Relaxed structures: Cmcm ZrSi2(010) on P42/mnm MoO2(001)

9 cells of ZrSi2(010) on 5 of MoO2(001), with [001] along [120]; the film is strained by −0.1% and −0.6% in the plane and +0.4% along its normal. The learned potential PET-MAD placed the film on the substrate, for up to three pairs of terminations. DFT then relaxed up to 6 Å on each side of the interface, with the rest of the substrate held and the rest of the film rigid, and the same atoms of each slab alone.

The strained slab of Cmcm ZrSi2(010) alone (72 Si and 36 Zr atoms), relaxed in r2SCAN+rVV10:
108
Lattice="4.912 9.8239 0 -9.8239 4.912 0 0 0 25.6" pbc="T T F"
Si -1.196 1.522 6.53
Si -4.47 3.16 6.53
Si -2.014 3.978 6.526
Si -7.745 4.797 6.53
Si 0.442 4.797 6.53
Si -5.289 5.615 6.526
Si -2.833 6.434 6.53
Si -8.563 7.253 6.526
Si -0.377 7.253 6.526
Si -6.108 8.072 6.53
Si 2.079 8.072 6.53
Si -3.651 8.89 6.526
Si -1.196 9.709 6.53
Si -6.926 10.527 6.526
Si 1.261 10.527 6.526
Si -4.47 11.346 6.53
Si -2.014 12.165 6.526
Si -5.289 13.802 6.526
Zr -0.377 3.16 8.77
Zr -3.651 4.797 8.77
Zr -6.926 6.434 8.77
Zr 1.261 6.434 8.77
Zr -2.014 8.072 8.77
Zr -5.289 9.709 8.77
Zr 2.898 9.709 8.77
Zr -0.377 11.346 8.77
Zr -3.651 12.983 8.77
Si -2.833 2.341 9.456
Si -6.108 3.978 9.456
Si -9.382 5.616 9.456
Si -1.196 5.616 9.456
Si -4.47 7.253 9.456
Si -7.745 8.89 9.456
Si 0.442 8.89 9.456
Si -2.833 10.528 9.456
Si -6.108 12.165 9.456
Si -1.195 1.522 11.039
Si -4.47 3.159 11.039
Si -7.744 4.797 11.039
Si 0.442 4.797 11.039
Si -2.832 6.434 11.039
Si -6.107 8.072 11.039
Si 2.08 8.072 11.039
Si -1.195 9.709 11.039
Si -4.47 11.346 11.039
Zr -2.014 3.978 11.845
Zr -5.288 5.616 11.845
Zr -8.563 7.253 11.845
Zr -0.376 7.253 11.845
Zr -3.651 8.89 11.845
Zr -6.926 10.528 11.845
Zr 1.261 10.528 11.845
Zr -2.014 12.165 11.845
Zr -5.288 13.802 11.845
Si -2.831 2.34 13.988
Si -0.376 3.159 13.986
Si -6.105 3.978 13.988
Si -3.651 4.796 13.986
Si -9.38 5.615 13.988
Si -1.193 5.615 13.988
Si -6.925 6.433 13.986
Si 1.262 6.433 13.986
Si -4.468 7.252 13.988
Si -2.013 8.071 13.986
Si -7.743 8.89 13.988
Si 0.444 8.89 13.988
Si -5.288 9.708 13.986
Si 2.899 9.708 13.986
Si -2.831 10.527 13.988
Si -0.376 11.345 13.986
Si -6.105 12.164 13.988
Si -3.65 12.983 13.986
Zr -1.197 1.52 16.102
Zr -4.472 3.158 16.102
Zr -7.747 4.795 16.102
Zr 0.44 4.795 16.102
Zr -2.835 6.432 16.102
Zr -6.109 8.069 16.102
Zr 2.077 8.069 16.102
Zr -1.197 9.707 16.102
Zr -4.472 11.344 16.102
Si -2.015 3.976 17.014
Si -5.29 5.613 17.014
Si -8.564 7.251 17.014
Si -0.378 7.251 17.014
Si -3.652 8.888 17.014
Si -6.927 10.525 17.014
Si 1.26 10.525 17.014
Si -2.015 12.163 17.014
Si -5.29 13.8 17.014
Si -0.38 3.157 18.701
Si -3.655 4.794 18.701
Si -6.93 6.432 18.701
Si 1.257 6.432 18.701
Si -2.018 8.069 18.701
Si -5.292 9.706 18.701
Si 2.894 9.706 18.701
Si -0.38 11.344 18.701
Si -3.655 12.981 18.701
Zr -2.836 2.34 19.045
Zr -6.111 3.977 19.045
Zr -9.386 5.615 19.045
Zr -1.199 5.615 19.045
Zr -4.473 7.252 19.045
Zr -7.748 8.889 19.045
Zr 0.439 8.889 19.045
Zr -2.836 10.527 19.045
Zr -6.111 12.164 19.045
